Relaxed structures: R3m GeTe(11-20) on F-43m SiC(100)

3 cells of GeTe(11-20) on 8 of SiC(100), with [1-10-1] along [001]; the film is strained by +1.8% and −4.4% in the plane and −0.4% along its normal. The learned potential PET-MAD placed the film on the substrate, for up to three pairs of terminations. DFT then relaxed up to 6 Å on each side of the interface, with the rest of the substrate held and the rest of the film rigid, and the same atoms of each slab alone.

The interface (72 C, 33 Ge, 72 Si and 33 Te atoms), relaxed in r2SCAN+rVV10:
210
Lattice="3.0762 3.0762 0 -12.3046 12.3046 0 0 0 56" pbc="T T F"
Si 1.528 1.548 6.75
Si -1.548 4.625 6.75
Si -4.624 7.701 6.75
Si -7.7 10.777 6.75
C 1.538 2.413 8.393
C -1.538 3.746 8.39
C -1.538 5.489 8.393
C -4.614 6.822 8.39
C -4.614 8.565 8.393
C -7.69 9.898 8.39
C -7.691 11.641 8.393
C -10.766 12.975 8.39
Si 0 0.004 9.33
Si -3.076 3.081 9.33
Si -0.002 3.078 9.331
Si -6.152 6.157 9.33
Si -3.078 6.155 9.331
Si -9.229 9.233 9.33
Si -6.154 9.231 9.331
Si -9.23 12.307 9.331
C -0.082 1.541 10.436
C -3.158 4.617 10.436
C 0.082 4.617 10.435
C -6.234 7.693 10.436
C -2.994 7.693 10.435
C -9.31 10.77 10.436
C -6.071 10.769 10.435
C -9.147 13.845 10.435
Si 1.538 1.54 11.497
Si -1.539 4.617 11.497
Si -4.615 7.693 11.497
Si -7.691 10.769 11.497
Si -1.538 1.54 11.567
Si -4.615 4.616 11.567
Si -7.691 7.692 11.567
Si -10.767 10.768 11.567
C -1.538 3.093 12.617
C 1.538 3.063 12.617
C -1.538 6.139 12.617
C -4.615 6.169 12.617
C -7.691 9.245 12.617
C -4.615 9.216 12.617
C -10.767 12.322 12.617
C -7.691 12.292 12.617
Si 0 0 13.703
Si -3.076 3.076 13.703
Si 0 3.076 13.703
Si -6.152 6.152 13.703
Si -3.076 6.152 13.703
Si -9.229 9.229 13.703
Si -6.152 9.229 13.703
Si -9.229 12.305 13.703
C 0 1.538 14.79
C -3.076 4.614 14.79
C 0 4.614 14.79
C -6.152 7.69 14.79
C -3.076 7.69 14.79
C -9.229 10.767 14.79
C -6.152 10.767 14.79
C -9.229 13.843 14.79
Si -1.538 1.538 15.878
Si 1.538 1.538 15.878
Si -4.614 4.614 15.878
Si -1.538 4.614 15.878
Si -7.69 7.69 15.878
Si -4.614 7.69 15.878
Si -10.767 10.767 15.878
Si -7.69 10.767 15.878
C -1.538 3.076 16.965
C 1.538 3.076 16.965
C -4.614 6.152 16.965
C -1.538 6.152 16.965
C -7.69 9.229 16.965
C -4.614 9.229 16.965
C -10.767 12.305 16.965
C -7.69 12.305 16.965
Si 0 0 18.053
Si -3.076 3.076 18.053
Si 0 3.076 18.053
Si -6.152 6.152 18.053
Si -3.076 6.152 18.053
Si -9.229 9.229 18.053
Si -6.152 9.229 18.053
Si -9.229 12.305 18.053
C 0 1.538 19.14
C -3.076 4.614 19.14
C 0 4.614 19.14
C -6.152 7.69 19.14
C -3.076 7.69 19.14
C -9.229 10.767 19.14
C -6.152 10.767 19.14
C -9.229 13.843 19.14
Si -1.538 1.538 20.228
Si 1.538 1.538 20.228
Si -4.614 4.614 20.228
Si -1.538 4.614 20.228
Si -7.69 7.69 20.228
Si -4.614 7.69 20.228
Si -10.767 10.767 20.228
Si -7.69 10.767 20.228
C -1.543 3.076 21.319
C 1.532 3.076 21.312
C -4.616 6.151 21.327
C -1.547 6.155 21.326
C -7.674 9.229 21.317
C -4.604 9.228 21.319
C -10.771 12.305 21.306
C -7.687 12.3 21.31
Si -0.003 3.064 22.403
Si 3.072 3.076 22.39
Si -6.151 6.156 22.42
Si -3.086 6.154 22.425
Si -0.006 6.156 22.405
Si -9.218 9.228 22.39
Si -6.132 9.235 22.411
Si -9.232 12.295 22.387
C 0 1.522 23.5
C -3.084 4.611 23.518
C -0.006 4.609 23.476
C -6.132 7.695 23.516
C -3.099 7.701 23.526
C -9.238 10.759 23.469
C -6.113 10.777 23.485
C -9.235 13.842 23.453
Si -7.675 10.775 24.525
Si -1.516 4.607 24.584
Si 1.51 4.594 24.566
Si -7.654 7.745 24.605
Si -4.627 7.71 24.644
Si -1.564 7.677 24.598
Si -10.732 13.818 24.565
Si -7.723 13.819 24.55
C -1.506 3.049 25.644
C -7.631 9.289 25.641
C -10.736 12.271 25.639
C -7.737 12.29 25.585
C 1.514 3.051 25.655
C -4.562 6.147 25.711
C -1.575 6.137 25.661
C -4.675 9.286 25.728
Si -0.004 2.8 26.698
Si -9.208 11.94 26.663
Ge 0.015 0.289 26.815
Ge -3.075 3.392 26.81
Si -3.033 5.939 26.843
Ge -9.243 9.29 26.837
Si -6.206 9.595 26.814
Te -3.084 9.122 27.189
Te 0.04 4.51 28.614
Te -9.076 13.645 28.57
Ge -5.782 8.545 29.002
Te -7.969 9.538 30.175
Te -3.894 5.698 30.371
Te 0.129 1.407 30.691
Ge -1.998 3.798 30.702
Ge -10.154 11.964 30.754
Ge -6.226 11.162 32.176
Ge -2.263 7.405 32.31
Ge 1.767 3.081 32.535
Te -0.387 5.045 32.589
Te -8.493 13.219 32.595
Te -4.414 9.129 32.673
Te 0.173 1.418 34.675
Ge -1.706 3.728 34.675
Te -3.929 5.52 34.675
Ge -5.807 7.83 34.675
Te -8.03 9.621 34.675
Ge -9.909 11.931 34.675
Ge 1.883 3.215 36.756
Te -0.34 5.007 36.756
Ge -2.218 7.317 36.756
Te -4.442 9.109 36.756
Ge -6.32 11.418 36.756
Te -8.543 13.21 36.756
Te 0.173 1.418 38.836
Ge -1.706 3.728 38.836
Te -3.929 5.52 38.836
Ge -5.807 7.83 38.836
Te -8.03 9.621 38.836
Ge -9.909 11.931 38.836
Ge 1.883 3.215 40.916
Te -0.34 5.007 40.916
Ge -2.218 7.317 40.916
Te -4.442 9.109 40.916
Ge -6.32 11.418 40.916
Te -8.543 13.21 40.916
Te 0.173 1.418 42.996
Ge -1.706 3.728 42.996
Te -3.929 5.52 42.996
Ge -5.807 7.83 42.996
Te -8.03 9.621 42.996
Ge -9.909 11.931 42.996
Ge 1.742 3.191 44.939
Ge -2.36 7.292 44.939
Ge -6.461 11.394 44.939
Te -0.339 4.976 45.072
Te -4.441 9.078 45.072
Te -8.542 13.179 45.072
Te 0.163 1.352 47.117
Te -3.938 5.453 47.117
Te -8.04 9.555 47.117
Ge -1.83 3.561 47.406
Ge -5.931 7.663 47.406
Ge -10.033 11.764 47.406
Ge 1.598 3.061 48.907
Ge -2.503 7.162 48.907
Ge -6.605 11.264 48.907
Te -0.304 4.94 49.283
Te -4.405 9.041 49.283
Te -8.507 13.143 49.283

The strained slab of R3m GeTe(11-20) alone (33 Ge and 33 Te atoms), relaxed in r2SCAN+rVV10:
66
Lattice="3.0762 3.0762 0 -12.3046 12.3046 0 0 0 34.56" pbc="T T F"
Te -0.299 4.956 6.836
Te -4.402 9.059 6.836
Te -8.504 13.159 6.834
Ge 1.569 3.077 7.187
Ge -2.534 7.179 7.187
Ge -6.635 11.281 7.186
Ge -1.81 3.594 8.725
Ge -5.912 7.695 8.725
Ge -10.013 11.796 8.723
Te 0.159 1.359 8.964
Te -3.943 5.461 8.964
Te -8.045 9.563 8.963
Te -0.341 4.992 11.012
Te -4.443 9.093 11.012
Te -8.545 13.195 11.012
Ge 1.759 3.231 11.179
Ge -2.342 7.332 11.18
Ge -6.444 11.434 11.179
Te 0.198 1.44 13.12
Ge -1.68 3.749 13.12
Te -3.903 5.541 13.12
Ge -5.781 7.851 13.12
Te -8.005 9.643 13.12
Ge -9.883 11.953 13.12
Ge 1.909 3.237 15.2
Te -0.314 5.029 15.2
Ge -2.192 7.338 15.2
Te -4.416 9.13 15.2
Ge -6.294 11.44 15.2
Te -8.517 13.232 15.2
Te 0.198 1.44 17.28
Ge -1.68 3.749 17.28
Te -3.903 5.541 17.28
Ge -5.781 7.851 17.28
Te -8.005 9.643 17.28
Ge -9.883 11.953 17.28
Ge 1.909 3.237 19.36
Te -0.314 5.029 19.36
Ge -2.192 7.338 19.36
Te -4.416 9.13 19.36
Ge -6.294 11.44 19.36
Te -8.517 13.232 19.36
Te 0.198 1.44 21.441
Ge -1.68 3.749 21.44
Te -3.903 5.541 21.441
Ge -5.781 7.851 21.44
Te -8.005 9.643 21.441
Ge -9.883 11.953 21.44
Ge 1.768 3.212 23.383
Ge -2.334 7.314 23.383
Ge -6.435 11.415 23.383
Te -0.313 4.998 23.517
Te -4.415 9.099 23.517
Te -8.517 13.201 23.517
Te 0.189 1.373 25.561
Te -3.913 5.475 25.561
Te -8.014 9.576 25.561
Ge -1.804 3.583 25.85
Ge -5.906 7.684 25.85
Ge -10.007 11.786 25.85
Ge 1.624 3.082 27.351
Ge -2.478 7.184 27.351
Ge -6.579 11.285 27.351
Te -0.278 4.961 27.727
Te -4.379 9.063 27.727
Te -8.481 13.165 27.727

The interface (72 C, 33 Ge, 72 Si and 33 Te atoms), relaxed in r2SCAN+rVV10:
210
Lattice="3.0762 3.0762 0 -12.3046 12.3046 0 0 0 56" pbc="T T F"
C -1.54 3.111 6.874
C -4.616 6.187 6.874
C -7.692 9.264 6.874
C -10.768 12.34 6.874
Si -2.813 3.08 8.033
Si -0.267 3.081 8.031
Si -5.89 6.156 8.033
Si -3.343 6.157 8.031
Si -8.966 9.232 8.033
Si -6.419 9.233 8.031
Si -12.042 12.308 8.033
Si -9.495 12.309 8.031
C -0.004 1.541 9.082
C -3.08 4.617 9.082
C 0.003 4.617 9.082
C -6.156 7.693 9.082
C -3.073 7.693 9.082
C -9.232 10.769 9.082
C -6.149 10.769 9.082
C -9.226 13.845 9.082
Si 1.538 1.551 10.18
Si -1.538 4.627 10.18
Si 1.539 4.606 10.183
Si -4.614 7.704 10.18
Si -1.538 7.682 10.183
Si -7.69 10.78 10.18
Si -4.614 10.758 10.183
Si -7.69 13.834 10.183
C -1.54 3.078 11.255
C 1.538 3.078 11.26
C -4.616 6.154 11.255
C -1.538 6.154 11.26
C -7.692 9.23 11.255
C -4.614 9.23 11.26
C -10.768 12.306 11.255
C -7.691 12.306 11.26
Si 0 0 12.352
Si -3.076 3.077 12.352
Si -0.002 3.076 12.351
Si -6.152 6.153 12.352
Si -3.078 6.153 12.351
Si -9.228 9.229 12.352
Si -6.154 9.229 12.351
Si -9.23 12.305 12.351
C 0 1.538 13.431
C -3.076 4.614 13.431
C 0 4.614 13.431
C -6.152 7.69 13.431
C -3.076 7.69 13.431
C -9.229 10.767 13.431
C -6.152 10.767 13.431
C -9.229 13.843 13.431
Si -1.538 1.538 14.518
Si 1.538 1.538 14.518
Si -4.614 4.614 14.518
Si -1.538 4.614 14.518
Si -7.69 7.69 14.518
Si -4.614 7.69 14.518
Si -10.767 10.767 14.518
Si -7.69 10.767 14.518
C -1.538 3.076 15.606
C 1.538 3.076 15.606
C -4.614 6.152 15.606
C -1.538 6.152 15.606
C -7.69 9.229 15.606
C -4.614 9.229 15.606
C -10.767 12.305 15.606
C -7.69 12.305 15.606
Si 0 0 16.693
Si -3.076 3.076 16.693
Si 0 3.076 16.693
Si -6.152 6.152 16.693
Si -3.076 6.152 16.693
Si -9.229 9.229 16.693
Si -6.152 9.229 16.693
Si -9.229 12.305 16.693
C 0 1.538 17.781
C -3.076 4.614 17.781
C 0 4.614 17.781
C -6.152 7.69 17.781
C -3.076 7.69 17.781
C -9.229 10.767 17.781
C -6.152 10.767 17.781
C -9.229 13.843 17.781
Si -1.538 1.538 18.869
Si 1.538 1.538 18.869
Si -4.614 4.614 18.869
Si -1.538 4.614 18.869
Si -7.69 7.69 18.869
Si -4.614 7.69 18.869
Si -10.767 10.767 18.869
Si -7.69 10.767 18.869
C -1.538 3.076 19.956
C 1.538 3.076 19.956
C -4.614 6.152 19.956
C -1.538 6.152 19.956
C -7.69 9.229 19.956
C -4.614 9.229 19.956
C -10.767 12.305 19.956
C -7.69 12.305 19.956
Si 0.007 3.07 21.043
Si -0.012 6.145 21.037
Si -6.143 6.155 21.047
Si -3.087 6.153 21.045
Si -6.143 9.232 21.047
Si -6.156 12.306 21.05
Si -12.298 12.303 21.058
Si -9.234 12.307 21.057
C 0.032 1.538 22.142
C -3.127 4.606 22.111
C -0.008 4.604 22.116
C -6.108 7.694 22.128
C -3.078 7.695 22.132
C -9.258 10.769 22.142
C -6.142 10.77 22.136
C -9.223 13.843 22.16
Si -1.522 1.55 23.19
Si -1.594 4.587 23.157
Si -7.635 7.695 23.197
Si -1.575 7.672 23.246
Si -7.714 10.761 23.2
Si -4.577 7.709 23.258
Si -7.707 13.834 23.282
Si -10.739 13.855 23.278
C -1.588 3.088 24.247
C -7.658 9.231 24.247
C 1.563 3.125 24.31
C -1.605 6.071 24.272
C -4.603 6.161 24.35
C -4.548 9.269 24.328
C -7.708 12.264 24.342
C -10.752 12.301 24.409
Si -0.04 3.318 25.323
Si -0.058 5.858 25.319
Si -6.108 12.041 25.344
Si -3.097 5.884 25.444
Si -6.123 9.486 25.352
Si -0.016 0.274 25.45
Si -6.108 6.392 25.487
Si -9.201 12.065 25.499
C -0.119 1.845 26.386
C -6.066 7.991 26.434
C -9.013 10.468 26.443
C -3.435 4.277 26.464
Ge -2.392 7.616 26.896
Te -9.19 13.888 27.299
Ge -0.892 1.632 28.052
Te -2.21 4.09 28.237
Ge -8.731 10.024 28.217
Te -7.001 7.994 28.255
Te -2.786 7.901 29.516
Ge -0.89 6.02 30.099
Te -7.479 11.479 30.236
Ge -5.548 9.447 30.283
Te 0.595 3.237 30.449
Ge -9.786 13.682 30.42
Ge -4.321 6.49 31.973
Ge -8.854 10.132 32.343
Te -11.119 11.934 32.273
Ge -0.813 1.96 32.381
Te -6.833 7.829 32.351
Te -2.864 3.962 32.457
Te 0.709 3.284 34.46
Ge -1.17 5.594 34.46
Te -3.393 7.386 34.46
Ge -5.271 9.696 34.46
Te -7.494 11.488 34.46
Ge -9.373 13.797 34.46
Ge -0.657 2.005 36.541
Te -2.88 3.797 36.541
Ge -4.758 6.107 36.541
Te -6.982 7.899 36.541
Ge -8.86 10.208 36.541
Te -11.083 12 36.541
Te 0.709 3.284 38.621
Ge -1.17 5.594 38.621
Te -3.393 7.386 38.621
Ge -5.271 9.696 38.621
Te -7.494 11.488 38.621
Ge -9.373 13.797 38.621
Ge -0.657 2.005 40.701
Te -2.88 3.797 40.701
Ge -4.758 6.107 40.701
Te -6.982 7.899 40.701
Ge -8.86 10.208 40.701
Te -11.083 12 40.701
Te 0.709 3.284 42.781
Ge -1.17 5.594 42.781
Te -3.393 7.386 42.781
Ge -5.271 9.696 42.781
Te -7.494 11.488 42.781
Ge -9.373 13.797 42.781
Ge -0.798 1.981 44.724
Ge -4.9 6.082 44.724
Ge -9.001 10.184 44.724
Te -2.879 3.766 44.857
Te -6.981 7.868 44.857
Te -11.082 11.969 44.857
Te 0.699 3.218 46.902
Te -3.402 7.319 46.902
Te -7.504 11.421 46.902
Ge -1.294 5.427 47.191
Ge -5.395 9.529 47.191
Ge -9.497 13.63 47.191
Ge -0.942 1.85 48.692
Ge -5.043 5.952 48.692
Ge -9.145 10.053 48.692
Te -2.844 3.73 49.068
Te -6.945 7.831 49.068
Te -11.047 11.933 49.068
